Relaxed crystal structures

La5PdSe4 (I4/mmm), relaxed in r2SCAN+rVV10:
{"group": "I4/mmm", "cell": {"a": 4.302, "c": 30.449}, "sites": [["La", "2a", 0, 0, 0], ["La", "4e", 0, 0, 0.2008], ["La", "4e", 0, 0, 0.4006], ["Pd", "2b", 0, 0, 0.5], ["Se", "4e", 0, 0, 0.1007], ["Se", "4e", 0, 0, 0.3011]]}

KLa3Se4 (R-3m), relaxed in r2SCAN+rVV10:
{"group": "R-3m", "cell": {"a": 4.356, "c": 43.618}, "sites": [["K", "3a", 0, 0, 0], ["La", "3b", 0, 0, 0.5], ["La", "6c", 0, 0, 0.2465], ["Se", "6c", 0, 0, 0.1265], ["Se", "6c", 0, 0, 0.3824]]}

Li2La3Se4 (R-3m), relaxed in r2SCAN+rVV10:
{"group": "R-3m", "cell": {"a": 4.263, "c": 42.575}, "sites": [["La", "3a", 0, 0, 0], ["La", "6c", 0, 0, 0.4151], ["Se", "6c", 0, 0, 0.2917], ["Se", "6c", 0, 0, 0.1268], ["Li", "6c", 0, 0, 0.1875]]}

Li2La2Se3 (R-3m), relaxed in r2SCAN+rVV10:
{"group": "R-3m", "cell": {"a": 4.274, "c": 63.255}, "sites": [["Se", "3a", 0, 0, 0], ["Se", "3b", 0, 0, 0.5], ["La", "6c", 0, 0, 0.3047], ["La", "6c", 0, 0, 0.0824], ["Se", "6c", 0, 0, 0.3892], ["Se", "6c", 0, 0, 0.2204], ["Li", "6c", 0, 0, 0.4592], ["Li", "6c", 0, 0, 0.1797]]}

Li2LaSe2 (P-3m1), relaxed in r2SCAN+rVV10:
{"group": "P-3m1", "cell": {"a": 4.259, "c": 28.048}, "sites": [["Se", "1a", 0, 0, 0], ["Se", "1b", 0, 0, 0.5], ["La", "2d", "1/3", "2/3", 0.0652], ["La", "2c", 0, 0, 0.1869], ["Se", "2d", "1/3", "2/3", 0.8733], ["Se", "2d", "1/3", "2/3", 0.256], ["Se", "2d", "1/3", "2/3", 0.6223], ["Li", "2d", "1/3", "2/3", 0.7145], ["Li", "2d", "1/3", "2/3", 0.3479], ["Li", "2c", 0, 0, 0.408], ["Li", "2d", "1/3", "2/3", 0.5303]]}

Li6La4Se7 (R-3m), relaxed in r2SCAN+rVV10:
{"group": "R-3m", "cell": {"a": 4.266, "c": 73.696}, "sites": [["Se", "3a", 0, 0, 0], ["La", "6c", 0, 0, 0.3584], ["La", "6c", 0, 0, 0.0709], ["Se", "6c", 0, 0, 0.2852], ["Se", "6c", 0, 0, 0.4305], ["Se", "6c", 0, 0, 0.1899], ["Li", "6c", 0, 0, 0.225], ["Li", "6c", 0, 0, 0.4655], ["Li", "6c", 0, 0, 0.155]]}

SrLaSe2 (P4/mmm), relaxed in r2SCAN+rVV10:
{"group": "P4/mmm", "cell": {"a": 4.338, "c": 6.152}, "sites": [["La", "1a", 0, 0, 0], ["Sr", "1d", 0.5, 0.5, 0.5], ["Se", "1c", 0.5, 0.5, 0], ["Se", "1b", 0, 0, 0.5]]}

Li4La5Se7 (P-3m1), relaxed in r2SCAN+rVV10:
{"group": "P-3m1", "cell": {"a": 4.269, "c": 24.743}, "sites": [["La", "1a", 0, 0, 0], ["La", "2d", "1/3", "2/3", 0.855], ["La", "2d", "1/3", "2/3", 0.2844], ["Se", "2d", "1/3", "2/3", 0.072], ["Se", "2c", 0, 0, 0.2154], ["Se", "2d", "1/3", "2/3", 0.638], ["Se", "1b", 0, 0, 0.5], ["Li", "2c", 0, 0, 0.3951], ["Li", "2d", "1/3", "2/3", 0.5338]]}

Li6La5Se8 (R-3m), relaxed in r2SCAN+rVV10:
{"group": "R-3m", "cell": {"a": 4.259, "c": 84.65}, "sites": [["La", "3a", 0, 0, 0], ["La", "6c", 0, 0, 0.3759], ["La", "6c", 0, 0, 0.2499], ["Se", "6c", 0, 0, 0.3122], ["Se", "6c", 0, 0, 0.0632], ["Se", "6c", 0, 0, 0.4395], ["Se", "6c", 0, 0, 0.1464], ["Li", "6c", 0, 0, 0.1158], ["Li", "6c", 0, 0, 0.4699], ["Li", "6c", 0, 0, 0.1769]]}
